Relaxed surfaces of SnSeS3Sr3 (R3m)

Miller indices refer to the conventional cell with roughly a = 8.6 Å, c = 10.6 Å. A slab's termination, or an adsorbate's site, needn't be the most stable one. Unless it was free, the lattice is the bulk crystal's, which may come from another functional.

A (10-11) slab (9 S, 3 Se, 3 Sn and 9 Sr atoms), relaxed in r2SCAN with the first 8 atoms held:
24
Lattice="6.1067 0 0 0.0381 6.1066 0 0 0 30.6718" pbc="T T F"
S 3.354 0.005 13.807
S 6.118 2.753 13.807
Sr 3.086 3.04 13.806
Sn 5.995 0.113 13.914
S 0.05 6.095 16.554
Sr 0.033 3.021 16.841
Sr 3.124 6.093 16.841
Se 3.08 3.045 16.865
Sr 3.088 3.038 7.664
S 3.353 0.012 7.798
S 6.112 2.754 7.798
Sn 5.957 0.15 7.926
S 6.105 0.002 10.628
Sr 3.068 0.003 10.7
Sr 6.122 3.038 10.7
Se 3.063 3.062 10.783
S 0.047 2.717 19.921
Sr 3.114 3.012 19.892
S 3.428 6.076 19.921
Sn 6.037 0.07 19.967
Sr 0.046 3.01 22.807
S 0.064 6.081 22.774
Sr 3.135 6.079 22.807
Se 3.096 3.029 23.08

A (11-20) slab (9 S, 3 Se, 3 Sn and 9 Sr atoms), relaxed in r2SCAN:
24
Lattice="6.1067 0 0 -0.0763 8.6088 0 0 0 28.3677" pbc="T T F"
S 0.034 6.416 7.902
Sr 3.062 6.347 7.953
Se 3.112 0.065 9.777
Sn 0.138 4.584 9.799
S 2.732 4.436 9.96
Sr -0.023 8.567 9.965
S -0.054 6.259 11.803
Sr 3.058 2.211 11.954
Sr 3 6.545 12.053
S 0.015 1.989 12.23
S 2.777 0.105 14.184
Sn 0.127 0.236 14.184
Sr -0.011 4.299 14.184
Se 3.048 4.353 14.184
S 0.015 1.989 16.138
Sr 3 6.545 16.314
Sr 3.058 2.211 16.414
S -0.054 6.259 16.565
S 2.732 4.436 18.408
Sr -0.023 8.567 18.403
Se 3.112 0.065 18.591
Sn 0.138 4.584 18.568
Sr 3.062 6.347 20.415
S 0.034 6.416 20.465

A (10-11) slab (9 S, 3 Se, 3 Sn and 9 Sr atoms), relaxed in r2SCAN with the first 8 atoms held:
24
Lattice="6.1067 0 0 0.0381 6.1066 0 0 0 31.0801" pbc="T T F"
S 6.08 0.027 13.806
Sr 3.048 0.025 14.094
Se 3.042 3.084 14.118
Sr 6.101 3.059 14.094
S 3.354 0.005 17.166
S 6.118 2.753 17.166
Sr 3.086 3.04 17.166
Sn 5.995 0.113 17.274
Se 2.983 3.143 7.9
S 6 0.108 7.996
Sr 2.968 0.086 8.096
Sr 6.04 3.139 8.096
Sn 5.955 0.153 10.944
S 3.281 0.055 11.034
S 6.07 2.826 11.034
Sr 3.028 3.098 11.007
Sr 3.063 0.003 20.201
S 6.102 0.005 20.2
Sr 6.122 3.043 20.201
Se 3.063 3.063 20.222
Sn 5.955 0.152 22.984
S 3.384 0.003 23.141
S 6.12 2.723 23.141
Sr 3.097 3.029 23.275

A (21-31) slab (12 S, 4 Se, 4 Sn and 12 Sr atoms), relaxed in r2SCAN with the first 16 atoms held:
32
Lattice="6.1067 0 0 -0.1144 13.6203 0 0 0 27.6945" pbc="T T F"
S -0.012 3.979 11.524
Sr 3.021 4.106 11.781
S 2.676 10.924 11.798
Sn 0.036 11.068 11.847
Sr 0.006 1.359 13.159
Se 3.064 1.392 13.17
Sr 2.983 8.178 13.176
S -0.05 7.921 13.304
S -0.088 12.14 14.261
S 2.714 5.466 14.536
Sr 2.945 12.267 14.519
Sn 0.074 5.61 14.584
Sr 3.021 2.72 15.913
Sr -0.071 9.521 15.896
Se 2.988 9.554 15.907
S -0.012 2.463 16.042
Sr 3.086 5.164 7.898
S 0.063 5.271 7.875
Sn 0.144 2.917 9.115
S 2.746 2.671 9.177
Se 3.059 6.831 10.375
Sr 2.92 13.521 10.446
Sr 0 6.739 10.461
S 5.989 13.378 10.657
S -0.022 6.745 17.083
Sr 3.013 6.777 17.094
S 2.765 0.114 17.251
Sn 0.173 0.224 17.412
Sr 0.006 4.056 18.475
Se 3.064 4.19 18.742
Sr 3.084 1.36 19.732
S 0.057 1.403 19.795

A (11-23) slab (12 S, 4 Se, 4 Sn and 12 Sr atoms), relaxed in r2SCAN with the first 16 atoms held:
32
Lattice="6.1067 0 0 0.0381 13.689 0 0 0 27.6657" pbc="T T F"
S 6.118 7.944 11.65
Se 3.042 1.376 11.794
Sr 6.101 1.365 11.761
Sr 3.086 8.201 11.778
S 0.012 4.244 12.875
Sr 3.086 4.114 13.131
S 3.392 10.95 13.148
Sn 6.033 10.998 13.292
S 0.05 13.409 14.374
Sr 0.033 6.83 14.485
Se 3.08 6.841 14.518
Sr 3.124 13.666 14.502
S 0.05 9.709 15.599
S 3.392 2.727 15.872
Sr 3.124 9.58 15.855
Sn 6.033 2.774 16.016
S 3.365 0.222 7.916
Sn 5.906 0.194 8.071
Sr 3.07 2.845 9.01
S 0.008 2.591 9.12
Sr 3.088 12.447 10.273
S 6.121 12.468 10.379
S 3.309 5.513 10.583
Sn 5.919 5.55 10.561
Sr 0.052 12.322 17.025
S 6.114 5.241 17.193
Sr 3.076 5.252 17.177
Se 3.103 12.226 17.405
S 0.009 1.4 18.414
Sr 3.081 1.373 18.467
Sr 6.116 3.947 19.756
Se 3.061 4.038 19.998
